Relaxed structures from a DFT study of these cases:
- tetrakis(dimethylamido)hafnium adsorbed on a full inhibitor layer of iodoethane (bound by EtI → C2H4* + I* + ½ H2; 2.5 per nm²) on bare Ru(0001)
- the reaction Hf(NMe2)4 → C8H23HfN4* + H* (by C-H scission; Hf(NMe2)4 = tetrakis(dimethylamido)hafnium) at a full inhibitor layer of iodoethane (bound by EtI → C2H4* + I* + ½ H2; 2.5 per nm²) on bare Ru(0001)
- the reaction [I]* + Hf(NMe2)4 → NMe2* + [I]Hf(NMe2)3 (Hf(NMe2)4 = tetrakis(dimethylamido)hafnium) at a full inhibitor layer of iodoethane (bound by EtI → C2H4* + I* + ½ H2; 2.5 per nm²) on bare Ru(0001)
- the reaction Hf(NMe2)4 → Hf(NMe2)3* + NMe2* (Hf(NMe2)4 = tetrakis(dimethylamido)hafnium) at a full inhibitor layer of iodoethane (bound by EtI → C2H4* + I* + ½ H2; 2.5 per nm²) on bare Ru(0001)
- tetrakis(dimethylamido)hafnium adsorbed on a full inhibitor layer of iodoethane (bound by EtI → C2H4* + I* + ½ H2; 2.5 per nm²), less one molecule per cell, on bare Ru(0001)
- the reaction Hf(NMe2)4 → C8H23HfN4* + H* (by C-H scission; Hf(NMe2)4 = tetrakis(dimethylamido)hafnium) at a full inhibitor layer of iodoethane (bound by EtI → C2H4* + I* + ½ H2; 2.5 per nm²), less one molecule per cell, on bare Ru(0001)
- the reaction Hf(NMe2)4 → Hf(NMe2)3* + NMe2* (Hf(NMe2)4 = tetrakis(dimethylamido)hafnium) at a full inhibitor layer of iodoethane (bound by EtI → C2H4* + I* + ½ H2; 2.5 per nm²), less one molecule per cell, on bare Ru(0001)
- the reaction [I]* + Hf(NMe2)4 → NMe2* + [I]Hf(NMe2)3* (Hf(NMe2)4 = tetrakis(dimethylamido)hafnium) at a full inhibitor layer of iodoethane (bound by EtI → C2H4* + I* + ½ H2; 2.5 per nm²), less one molecule per cell, on bare Ru(0001)

They can include metastable forms and reference structures, such as a clean host or a free molecule. Learned potentials proposed many of the starting structures, and made any amorphous part.

A slab (C16H40HfI4N4Ru100), relaxed in r2SCAN+rVV10 with the first 50 atoms held:
165
Lattice="13.485 0 0 -6.7425 11.6784 0 0 0 30" pbc="T T F"
Ru 0 1.557 6
Ru 2.697 1.557 6
Ru 5.394 1.557 6
Ru 8.091 1.557 6
Ru 10.788 1.557 6
Ru -1.349 3.893 6
Ru 1.348 3.893 6
Ru 4.045 3.893 6
Ru 6.742 3.893 6
Ru 9.439 3.893 6
Ru -2.697 6.229 6
Ru 0 6.229 6
Ru 2.697 6.229 6
Ru 5.394 6.229 6
Ru 8.091 6.229 6
Ru -4.046 8.564 6
Ru -1.349 8.564 6
Ru 1.348 8.564 6
Ru 4.045 8.564 6
Ru 6.742 8.564 6
Ru -5.394 10.9 6
Ru -2.697 10.9 6
Ru 0 10.9 6
Ru 2.697 10.9 6
Ru 5.394 10.9 6
Ru 1.348 0.779 8.126
Ru 4.045 0.779 8.126
Ru 6.742 0.779 8.126
Ru 9.439 0.779 8.126
Ru 12.136 0.779 8.126
Ru 0 3.114 8.126
Ru 2.697 3.114 8.126
Ru 5.394 3.114 8.126
Ru 8.091 3.114 8.126
Ru 10.788 3.114 8.126
Ru -1.349 5.45 8.126
Ru 1.348 5.45 8.126
Ru 4.045 5.45 8.126
Ru 6.742 5.45 8.126
Ru 9.439 5.45 8.126
Ru -2.697 7.786 8.126
Ru 0 7.786 8.126
Ru 2.697 7.786 8.126
Ru 5.394 7.786 8.126
Ru 8.091 7.786 8.126
Ru -4.046 10.121 8.126
Ru -1.349 10.121 8.126
Ru 1.348 10.121 8.126
Ru 4.045 10.121 8.126
Ru 6.742 10.121 8.126
Ru 8.095 1.541 10.244
Ru 10.804 1.561 10.212
Ru 1.349 3.898 10.206
Ru 6.736 3.893 10.246
Ru 9.452 3.894 10.248
Ru -2.691 6.22 10.244
Ru 5.4 6.222 10.246
Ru 8.1 6.23 10.248
Ru 4.054 8.568 10.248
Ru -2.686 10.901 10.219
Ru 0.019 10.888 10.238
Ru -0.01 1.545 10.27
Ru 2.698 1.56 10.277
Ru 5.391 1.552 10.253
Ru -1.359 3.87 10.261
Ru 4.034 3.875 10.254
Ru 0.015 6.223 10.256
Ru 2.693 6.22 10.257
Ru -4.047 8.578 10.264
Ru -1.33 8.572 10.254
Ru 1.362 8.568 10.261
Ru 6.75 8.571 10.268
Ru -5.387 10.886 10.268
Ru 2.704 10.887 10.261
Ru 5.394 10.927 10.286
Ru 1.314 0.76 12.31
Ru 4.04 0.761 12.289
Ru 6.759 0.772 12.278
Ru 9.463 0.761 12.256
Ru 10.784 3.042 12.316
Ru 0.042 3.145 12.274
Ru 5.394 3.093 12.281
Ru 8.089 3.097 12.272
Ru -1.338 5.442 12.287
Ru 1.364 5.414 12.291
Ru 4.068 5.446 12.273
Ru 9.45 5.433 12.292
Ru 6.776 5.452 12.287
Ru -2.666 7.767 12.276
Ru 0.011 7.759 12.286
Ru 2.712 7.776 12.29
Ru 5.391 7.772 12.291
Ru 8.106 7.764 12.303
Ru -1.337 10.127 12.28
Ru 4.024 10.119 12.29
Ru 6.71 10.116 12.326
Ru 2.719 3.102 12.424
Ru -4.019 10.108 12.421
Ru 1.37 10.098 12.471
Ru 12.202 0.868 12.616
C -2.706 10.822 14.044
N 11.133 2.097 14.142
H 9.567 0.586 14.22
C 1.645 3.793 14.186
H 4.059 0.22 14.345
C -0.028 0.263 14.276
H 1.094 0.482 14.256
H 7.173 9.705 14.313
H -1.699 10.372 14.26
H 1.58 4.874 14.43
C 2.229 9.638 14.42
C 2.874 3.114 14.538
H 0.719 3.271 14.463
C -3.831 10.049 14.531
I 6.667 2.399 14.577
I 8.172 6.198 14.561
I 4.312 6.759 14.632
I -1.27 6.985 14.581
H 3.185 10.12 14.648
C 1.015 10.362 14.59
H -1.082 3.687 14.715
H 2.215 8.59 14.692
H 5.449 10.195 14.725
C 6.501 10.506 14.703
C 10.178 1.265 14.857
H 3.694 3.702 14.932
H -3.629 9.063 14.936
H 1.026 11.395 14.915
H -0.369 0.988 15.023
H 2.786 2.125 14.981
H 0.164 9.798 14.959
H -4.586 10.613 15.073
C 11.703 2.984 15.157
H 9.465 1.873 15.427
H 10.708 0.591 15.548
H 10.895 3.574 15.608
H -1.295 2.419 15.966
H 4.442 9.247 16.689
H 1.526 2.281 16.819
H 3.563 0.943 16.884
H 3.258 10.512 17.007
Hf 6.999 10.492 16.952
H 9.172 7.342 17.148
H -3.882 9.046 17.202
N 1.637 0.235 17.377
H 0.002 1.572 17.354
C 4.122 9.985 17.435
H -3.239 10.94 17.42
C 1.082 1.572 17.531
H 6.848 6.663 17.515
C 3.071 0.249 17.58
N 7.558 8.65 17.552
C -4.523 8.29 17.66
N 5.197 10.904 17.77
H 5.662 7.867 18.033
C 6.716 7.594 18.083
H 10.711 0.874 18.269
H 3.77 9.431 18.317
H 1.245 1.965 18.545
H 3.327 0.573 18.598
C 11.49 0.232 18.708
H -4.219 8.179 18.71
H 12.314 0.868 19.031
H 6.961 7.382 19.133
H 4.317 11.446 19.605

A slab (C8H16I4Ru100), relaxed in r2SCAN+rVV10 with the first 50 atoms held:
128
Lattice="13.485 0 0 -6.7425 11.6784 0 0 0 22.5" pbc="T T F"
Ru 0 1.557 6
Ru 2.697 1.557 6
Ru 5.394 1.557 6
Ru 8.091 1.557 6
Ru 10.788 1.557 6
Ru -1.349 3.893 6
Ru 1.348 3.893 6
Ru 4.045 3.893 6
Ru 6.742 3.893 6
Ru 9.439 3.893 6
Ru -2.697 6.229 6
Ru 0 6.229 6
Ru 2.697 6.229 6
Ru 5.394 6.229 6
Ru 8.091 6.229 6
Ru -4.046 8.564 6
Ru -1.349 8.564 6
Ru 1.348 8.564 6
Ru 4.045 8.564 6
Ru 6.742 8.564 6
Ru -5.394 10.9 6
Ru -2.697 10.9 6
Ru 0 10.9 6
Ru 2.697 10.9 6
Ru 5.394 10.9 6
Ru 1.348 0.779 8.126
Ru 4.045 0.779 8.126
Ru 6.742 0.779 8.126
Ru 9.439 0.779 8.126
Ru 12.136 0.779 8.126
Ru 0 3.114 8.126
Ru 2.697 3.114 8.126
Ru 5.394 3.114 8.126
Ru 8.091 3.114 8.126
Ru 10.788 3.114 8.126
Ru -1.349 5.45 8.126
Ru 1.348 5.45 8.126
Ru 4.045 5.45 8.126
Ru 6.742 5.45 8.126
Ru 9.439 5.45 8.126
Ru -2.697 7.786 8.126
Ru 0 7.786 8.126
Ru 2.697 7.786 8.126
Ru 5.394 7.786 8.126
Ru 8.091 7.786 8.126
Ru -4.046 10.121 8.126
Ru -1.349 10.121 8.126
Ru 1.348 10.121 8.126
Ru 4.045 10.121 8.126
Ru 6.742 10.121 8.126
Ru 5.39 1.563 10.247
Ru 1.336 3.895 10.206
Ru 6.739 3.9 10.248
Ru -2.696 6.224 10.249
Ru 5.399 6.225 10.25
Ru 8.098 6.23 10.248
Ru 1.348 8.572 10.24
Ru 4.05 8.566 10.245
Ru -5.38 10.893 10.25
Ru -2.687 10.902 10.217
Ru 0.011 10.893 10.245
Ru -0.002 1.562 10.259
Ru 2.694 1.564 10.273
Ru 8.097 1.556 10.25
Ru 10.786 1.568 10.265
Ru -1.359 3.879 10.256
Ru 4.025 3.878 10.25
Ru 9.455 3.888 10.259
Ru 0.006 6.229 10.256
Ru 2.688 6.219 10.253
Ru -4.056 8.588 10.267
Ru -1.331 8.576 10.263
Ru 6.749 8.575 10.253
Ru 2.679 10.895 10.266
Ru 5.4 10.897 10.258
Ru 1.321 0.763 12.293
Ru 4.04 0.774 12.291
Ru 6.738 0.799 12.273
Ru 9.444 0.792 12.32
Ru 12.137 0.803 12.312
Ru -0.013 3.114 12.32
Ru 5.385 3.109 12.279
Ru 8.093 3.11 12.296
Ru 10.811 3.102 12.3
Ru -1.359 5.446 12.299
Ru 1.355 5.429 12.292
Ru 4.056 5.446 12.277
Ru 9.44 5.438 12.31
Ru 6.771 5.464 12.296
Ru -2.671 7.775 12.28
Ru 0.018 7.783 12.296
Ru 2.697 7.754 12.28
Ru 5.391 7.78 12.284
Ru 8.093 7.781 12.3
Ru -1.331 10.123 12.306
Ru 4.023 10.11 12.288
Ru 2.686 3.09 12.407
Ru -4.019 10.121 12.429
Ru 6.709 10.14 12.414
Ru 1.41 10.161 12.427
C -2.665 10.842 14.007
C 1.428 3.817 14.052
C 6.639 11.52 14.129
C 2.59 10.028 14.235
H -1.646 10.37 14.226
C 1.898 11.283 14.228
H 4.131 0.251 14.291
H 9.302 0.526 14.278
H 12.489 0.487 14.346
H 0.433 3.353 14.312
H 1.394 4.908 14.318
H 3.713 10.11 14.261
H 0.816 0.374 14.445
C 2.599 3.105 14.532
C 6.495 10.132 14.527
I 6.633 2.462 14.577
I 8.13 6.243 14.572
I 4.084 6.844 14.577
I -1.283 6.991 14.562
C -3.796 10.125 14.552
H 2.269 9.216 14.878
H 5.541 9.824 14.938
H 1.033 11.432 14.863
H 2.435 2.136 14.997
H 3.395 3.683 14.989
H -3.614 9.143 14.977
H 7.332 9.62 14.982
H -4.52 10.716 15.104

A slab (C10H22I3NRu100), relaxed in r2SCAN+rVV10 with the first 50 atoms held:
136
Lattice="13.485 0 0 -6.7425 11.6784 0 0 0 30" pbc="T T F"
Ru 0 1.557 6
Ru 2.697 1.557 6
Ru 5.394 1.557 6
Ru 8.091 1.557 6
Ru 10.788 1.557 6
Ru -1.349 3.893 6
Ru 1.348 3.893 6
Ru 4.045 3.893 6
Ru 6.742 3.893 6
Ru 9.439 3.893 6
Ru -2.697 6.229 6
Ru 0 6.229 6
Ru 2.697 6.229 6
Ru 5.394 6.229 6
Ru 8.091 6.229 6
Ru -4.046 8.564 6
Ru -1.349 8.564 6
Ru 1.348 8.564 6
Ru 4.045 8.564 6
Ru 6.742 8.564 6
Ru -5.394 10.9 6
Ru -2.697 10.9 6
Ru 0 10.9 6
Ru 2.697 10.9 6
Ru 5.394 10.9 6
Ru 1.348 0.779 8.126
Ru 4.045 0.779 8.126
Ru 6.742 0.779 8.126
Ru 9.439 0.779 8.126
Ru 12.136 0.779 8.126
Ru 0 3.114 8.126
Ru 2.697 3.114 8.126
Ru 5.394 3.114 8.126
Ru 8.091 3.114 8.126
Ru 10.788 3.114 8.126
Ru -1.349 5.45 8.126
Ru 1.348 5.45 8.126
Ru 4.045 5.45 8.126
Ru 6.742 5.45 8.126
Ru 9.439 5.45 8.126
Ru -2.697 7.786 8.126
Ru 0 7.786 8.126
Ru 2.697 7.786 8.126
Ru 5.394 7.786 8.126
Ru 8.091 7.786 8.126
Ru -4.046 10.121 8.126
Ru -1.349 10.121 8.126
Ru 1.348 10.121 8.126
Ru 4.045 10.121 8.126
Ru 6.742 10.121 8.126
Ru 2.694 1.549 10.24
Ru 0 1.567 10.243
Ru 5.391 1.56 10.245
Ru 4.04 3.899 10.238
Ru 6.727 3.894 10.245
Ru 5.393 6.207 10.245
Ru 8.091 6.224 10.244
Ru -4.037 8.575 10.249
Ru 4.047 8.568 10.249
Ru 6.757 8.572 10.243
Ru -5.405 10.901 10.203
Ru -0.006 10.898 10.216
Ru 10.806 1.55 10.263
Ru 8.078 1.553 10.252
Ru -1.336 3.887 10.255
Ru 1.343 3.909 10.263
Ru 9.445 3.897 10.258
Ru -2.693 6.226 10.26
Ru 0.017 6.226 10.254
Ru 2.68 6.227 10.261
Ru -1.344 8.564 10.257
Ru 1.352 8.569 10.252
Ru -2.701 10.888 10.267
Ru 2.702 10.891 10.269
Ru 5.388 10.911 10.268
Ru 1.358 0.74 12.26
Ru 4.025 0.802 12.284
Ru 6.756 0.762 12.293
Ru 9.449 0.792 12.29
Ru 0.005 3.082 12.292
Ru 2.699 3.097 12.291
Ru 8.075 3.104 12.266
Ru 10.773 3.133 12.306
Ru 4.051 5.444 12.273
Ru 6.735 5.448 12.306
Ru -1.356 5.469 12.289
Ru 9.457 5.463 12.311
Ru -2.655 7.78 12.279
Ru -0.016 7.764 12.282
Ru 2.711 7.787 12.31
Ru 5.404 7.776 12.273
Ru 8.095 7.767 12.285
Ru -1.335 10.085 12.3
Ru 4.065 10.104 12.311
Ru 6.783 10.123 12.276
Ru 5.373 3.103 12.406
Ru 1.328 5.431 12.434
Ru -4.004 10.106 12.423
Ru 1.343 10.118 12.411
Ru 12.176 0.809 12.486
C 0.04 10.871 14.026
C 4.141 2.377 14.096
C -5.107 10.586 14.237
H 6.723 0.296 14.269
H -0.937 10.38 14.285
H 4.1 1.289 14.355
C -0.671 1.732 14.425
H 3.166 2.85 14.364
N 1.214 5.363 14.392
C 5.336 3.079 14.527
H -0.903 5.319 14.529
C -3.841 9.967 14.546
H 7.478 9.987 14.454
C 1.21 10.197 14.541
H -5.224 11.637 14.53
C 12.196 0.453 14.605
H 0.399 1.814 14.627
I 9.275 2.393 14.568
I 8.074 6.287 14.564
I 4.201 8.486 14.573
H -1.227 2.617 14.722
H 3.288 5.299 14.709
H -3.842 8.952 14.93
H 6.066 11.3 14.927
H 11.19 0.409 15.002
H 6.133 2.498 14.98
H 5.216 4.063 14.971
H 1.062 9.226 15.004
H -3.076 10.6 14.986
H 1.986 10.804 14.996
C -0.007 5.407 15.165
C 2.352 5.309 15.277
H -0.094 6.355 15.719
H 2.317 4.41 15.913
H -0.042 4.585 15.896
H 2.376 6.183 15.945

A slab (C14H36HfI3N4Ru100), relaxed in r2SCAN+rVV10 with the first 50 atoms held:
158
Lattice="13.485 0 0 -6.7425 11.6784 0 0 0 27.5" pbc="T T F"
Ru 0 1.557 6
Ru 2.697 1.557 6
Ru 5.394 1.557 6
Ru 8.091 1.557 6
Ru 10.788 1.557 6
Ru -1.349 3.893 6
Ru 1.348 3.893 6
Ru 4.045 3.893 6
Ru 6.742 3.893 6
Ru 9.439 3.893 6
Ru -2.697 6.229 6
Ru 0 6.229 6
Ru 2.697 6.229 6
Ru 5.394 6.229 6
Ru 8.091 6.229 6
Ru -4.046 8.564 6
Ru -1.349 8.564 6
Ru 1.348 8.564 6
Ru 4.045 8.564 6
Ru 6.742 8.564 6
Ru -5.394 10.9 6
Ru -2.697 10.9 6
Ru 0 10.9 6
Ru 2.697 10.9 6
Ru 5.394 10.9 6
Ru 1.348 0.779 8.126
Ru 4.045 0.779 8.126
Ru 6.742 0.779 8.126
Ru 9.439 0.779 8.126
Ru 12.136 0.779 8.126
Ru 0 3.114 8.126
Ru 2.697 3.114 8.126
Ru 5.394 3.114 8.126
Ru 8.091 3.114 8.126
Ru 10.788 3.114 8.126
Ru -1.349 5.45 8.126
Ru 1.348 5.45 8.126
Ru 4.045 5.45 8.126
Ru 6.742 5.45 8.126
Ru 9.439 5.45 8.126
Ru -2.697 7.786 8.126
Ru 0 7.786 8.126
Ru 2.697 7.786 8.126
Ru 5.394 7.786 8.126
Ru 8.091 7.786 8.126
Ru -4.046 10.121 8.126
Ru -1.349 10.121 8.126
Ru 1.348 10.121 8.126
Ru 4.045 10.121 8.126
Ru 6.742 10.121 8.126
Ru 8.099 1.54 10.248
Ru -0.009 1.57 10.228
Ru 2.702 1.559 10.25
Ru 5.392 1.553 10.248
Ru 10.78 1.553 10.25
Ru 4.027 3.892 10.249
Ru 6.739 3.899 10.243
Ru 9.449 3.895 10.247
Ru -2.697 6.222 10.249
Ru 2.684 6.22 10.25
Ru 4.039 8.565 10.232
Ru -5.41 10.885 10.221
Ru -1.349 3.885 10.251
Ru 1.351 3.909 10.271
Ru 0.022 6.21 10.268
Ru 5.394 6.227 10.257
Ru 8.096 6.222 10.25
Ru -4.053 8.577 10.254
Ru -1.351 8.58 10.252
Ru 1.36 8.561 10.253
Ru 6.744 8.574 10.25
Ru -2.697 10.879 10.264
Ru 0.009 10.886 10.27
Ru 2.699 10.892 10.267
Ru 5.398 10.911 10.253
Ru 9.43 0.747 12.285
Ru 1.33 0.777 12.255
Ru 4.062 0.765 12.286
Ru 6.756 0.788 12.289
Ru -0.018 3.132 12.288
Ru 5.41 3.119 12.272
Ru 8.103 3.094 12.271
Ru 10.792 3.102 12.309
Ru -1.344 5.444 12.296
Ru 9.446 5.431 12.301
Ru 4.042 5.459 12.298
Ru 6.749 5.466 12.3
Ru -2.69 7.794 12.269
Ru 0.013 7.768 12.302
Ru 2.722 7.812 12.277
Ru 5.369 7.796 12.276
Ru 8.082 7.757 12.29
Ru -1.348 10.13 12.303
Ru 4.051 10.102 12.287
Ru 6.753 10.115 12.285
Ru 12.116 0.792 12.418
Ru 2.699 3 12.426
Ru 1.35 10.101 12.437
Ru 1.419 5.479 12.462
Ru -4.082 10.091 12.47
H 1.558 0.746 14.14
C 1.908 1.83 14.146
C 12.002 2.258 14.112
H 3.936 1.012 14.231
C 3.339 1.974 14.218
H 11.053 2.819 14.338
H 4.01 6.257 14.282
C -5.29 9.833 14.348
H -0.628 2.887 14.415
H 3.648 4.476 14.385
H -1.014 9.792 14.424
C 12.016 0.871 14.545
I -1.41 6.963 14.511
H 4.611 9.732 14.548
I 6.794 2.462 14.56
I 8.097 6.085 14.602
H 5.493 8.197 14.643
H 7.867 8.838 14.619
C -3.908 10.14 14.606
N 1.086 10.088 14.629
H -6.037 10.598 14.579
H 8.759 0.336 14.688
N 1.957 5.752 14.655
H 1.266 2.366 14.831
C 3.397 5.473 14.783
H 11.099 0.482 14.97
H 3.791 2.625 14.962
Hf 1.864 8.014 14.999
H -3.302 9.329 14.999
H -3.653 11.107 15.025
H -0.547 11.409 15
H 12.906 0.526 15.066
C -0.295 10.349 15.052
C 4.877 8.919 15.24
H 2.987 10.686 15.337
C 1.973 11.075 15.265
H 0.231 4.819 15.462
H 1.717 3.863 15.572
C 1.306 4.871 15.631
H 3.743 5.478 15.824
N 3.728 8.303 15.839
H 5.552 9.347 15.997
H -0.471 9.988 16.075
H 1.626 11.327 16.274
H 1.492 5.227 16.652
H 4.969 6.946 16.891
N 0.983 7.902 16.899
H -0.373 6.278 17.024
C 4.139 7.646 17.073
H 2.222 9.548 17.407
H 3.312 7.088 17.513
C -0.037 7.139 17.592
H -0.923 7.756 17.815
H 4.494 8.378 17.812
C 1.395 8.966 17.811
H 0.567 9.655 18.037
H 0.343 6.772 18.558
H 1.726 8.545 18.772

A slab (C14H36HfI3N4Ru100), relaxed in r2SCAN+rVV10 with the first 50 atoms held:
158
Lattice="13.485 0 0 -6.7425 11.6784 0 0 0 27.5" pbc="T T F"
Ru 0 1.557 6
Ru 2.697 1.557 6
Ru 5.394 1.557 6
Ru 8.091 1.557 6
Ru 10.788 1.557 6
Ru -1.349 3.893 6
Ru 1.348 3.893 6
Ru 4.045 3.893 6
Ru 6.742 3.893 6
Ru 9.439 3.893 6
Ru -2.697 6.229 6
Ru 0 6.229 6
Ru 2.697 6.229 6
Ru 5.394 6.229 6
Ru 8.091 6.229 6
Ru -4.046 8.564 6
Ru -1.349 8.564 6
Ru 1.348 8.564 6
Ru 4.045 8.564 6
Ru 6.742 8.564 6
Ru -5.394 10.9 6
Ru -2.697 10.9 6
Ru 0 10.9 6
Ru 2.697 10.9 6
Ru 5.394 10.9 6
Ru 1.348 0.779 8.126
Ru 4.045 0.779 8.126
Ru 6.742 0.779 8.126
Ru 9.439 0.779 8.126
Ru 12.136 0.779 8.126
Ru 0 3.114 8.126
Ru 2.697 3.114 8.126
Ru 5.394 3.114 8.126
Ru 8.091 3.114 8.126
Ru 10.788 3.114 8.126
Ru -1.349 5.45 8.126
Ru 1.348 5.45 8.126
Ru 4.045 5.45 8.126
Ru 6.742 5.45 8.126
Ru 9.439 5.45 8.126
Ru -2.697 7.786 8.126
Ru 0 7.786 8.126
Ru 2.697 7.786 8.126
Ru 5.394 7.786 8.126
Ru 8.091 7.786 8.126
Ru -4.046 10.121 8.126
Ru -1.349 10.121 8.126
Ru 1.348 10.121 8.126
Ru 4.045 10.121 8.126
Ru 6.742 10.121 8.126
Ru 8.099 1.54 10.247
Ru -0.009 1.57 10.228
Ru 2.702 1.559 10.249
Ru 5.392 1.553 10.248
Ru 10.78 1.553 10.25
Ru 4.027 3.892 10.248
Ru 6.739 3.899 10.242
Ru 9.45 3.895 10.247
Ru -2.697 6.222 10.249
Ru 4.04 8.566 10.233
Ru -5.409 10.886 10.222
Ru -1.349 3.885 10.251
Ru 1.352 3.91 10.273
Ru 0.022 6.209 10.269
Ru 2.683 6.22 10.252
Ru 5.394 6.227 10.254
Ru 8.096 6.222 10.251
Ru -4.054 8.577 10.252
Ru -1.351 8.581 10.251
Ru 1.36 8.562 10.253
Ru 6.743 8.573 10.251
Ru -2.696 10.877 10.263
Ru 0.009 10.886 10.27
Ru 2.699 10.893 10.266
Ru 5.398 10.912 10.253
Ru 9.431 0.747 12.285
Ru 1.329 0.777 12.255
Ru 4.063 0.765 12.285
Ru 6.756 0.788 12.289
Ru -0.019 3.133 12.289
Ru 5.409 3.12 12.271
Ru 8.103 3.093 12.271
Ru 10.793 3.104 12.308
Ru -1.344 5.445 12.296
Ru 9.446 5.431 12.302
Ru 4.042 5.465 12.3
Ru 6.748 5.467 12.299
Ru -2.691 7.794 12.268
Ru 0.015 7.768 12.301
Ru 2.726 7.813 12.279
Ru 5.366 7.793 12.27
Ru 8.081 7.758 12.292
Ru -1.347 10.13 12.304
Ru 4.055 10.101 12.287
Ru 6.749 10.112 12.287
Ru 12.116 0.792 12.417
Ru 2.7 2.999 12.426
Ru 1.349 10.101 12.438
Ru 1.419 5.478 12.465
Ru -4.082 10.093 12.466
H 1.55 0.746 14.136
C 1.913 1.828 14.143
C 12.005 2.258 14.11
H 3.935 0.989 14.22
C 3.346 1.958 14.21
H 11.058 2.821 14.338
H 4.021 6.189 14.251
C -5.297 9.812 14.336
H -0.622 2.885 14.412
H -1.014 9.795 14.422
C 12.019 0.872 14.543
H 3.617 4.423 14.472
I -1.419 6.968 14.507
I 6.795 2.46 14.558
I 8.091 6.072 14.603
H 7.883 8.813 14.614
H 4.592 9.71 14.555
N 1.088 10.088 14.628
C -3.927 10.156 14.604
H -6.068 10.56 14.553
H 8.751 0.34 14.693
N 1.957 5.747 14.658
H 1.281 2.367 14.836
C 3.39 5.445 14.799
H 5.595 8.299 14.887
H 11.103 0.484 14.97
H 3.807 2.598 14.957
Hf 1.864 8.012 15.009
H -3.304 9.362 15.005
H -3.701 11.13 15.023
H -0.543 11.411 15.001
H 12.909 0.524 15.062
C -0.293 10.35 15.051
C 4.859 8.994 15.343
H 2.988 10.694 15.333
C 1.972 11.077 15.266
H 0.214 4.838 15.459
H 1.687 3.865 15.584
C 1.288 4.878 15.634
H 3.743 5.525 15.835
N 3.709 8.303 15.868
H 5.388 9.556 16.131
H -0.469 9.988 16.073
H 1.626 11.323 16.277
H 1.471 5.238 16.654
H 4.965 6.979 16.941
N 0.964 7.904 16.903
H -0.393 6.281 17.025
C 4.102 7.642 17.105
H 2.202 9.548 17.422
H 3.283 7.05 17.514
C -0.067 7.15 17.587
H -0.957 7.769 17.789
C 1.371 8.967 17.819
H 4.408 8.377 17.865
H 0.542 9.658 18.038
H 0.297 6.794 18.564
H 1.691 8.546 18.783
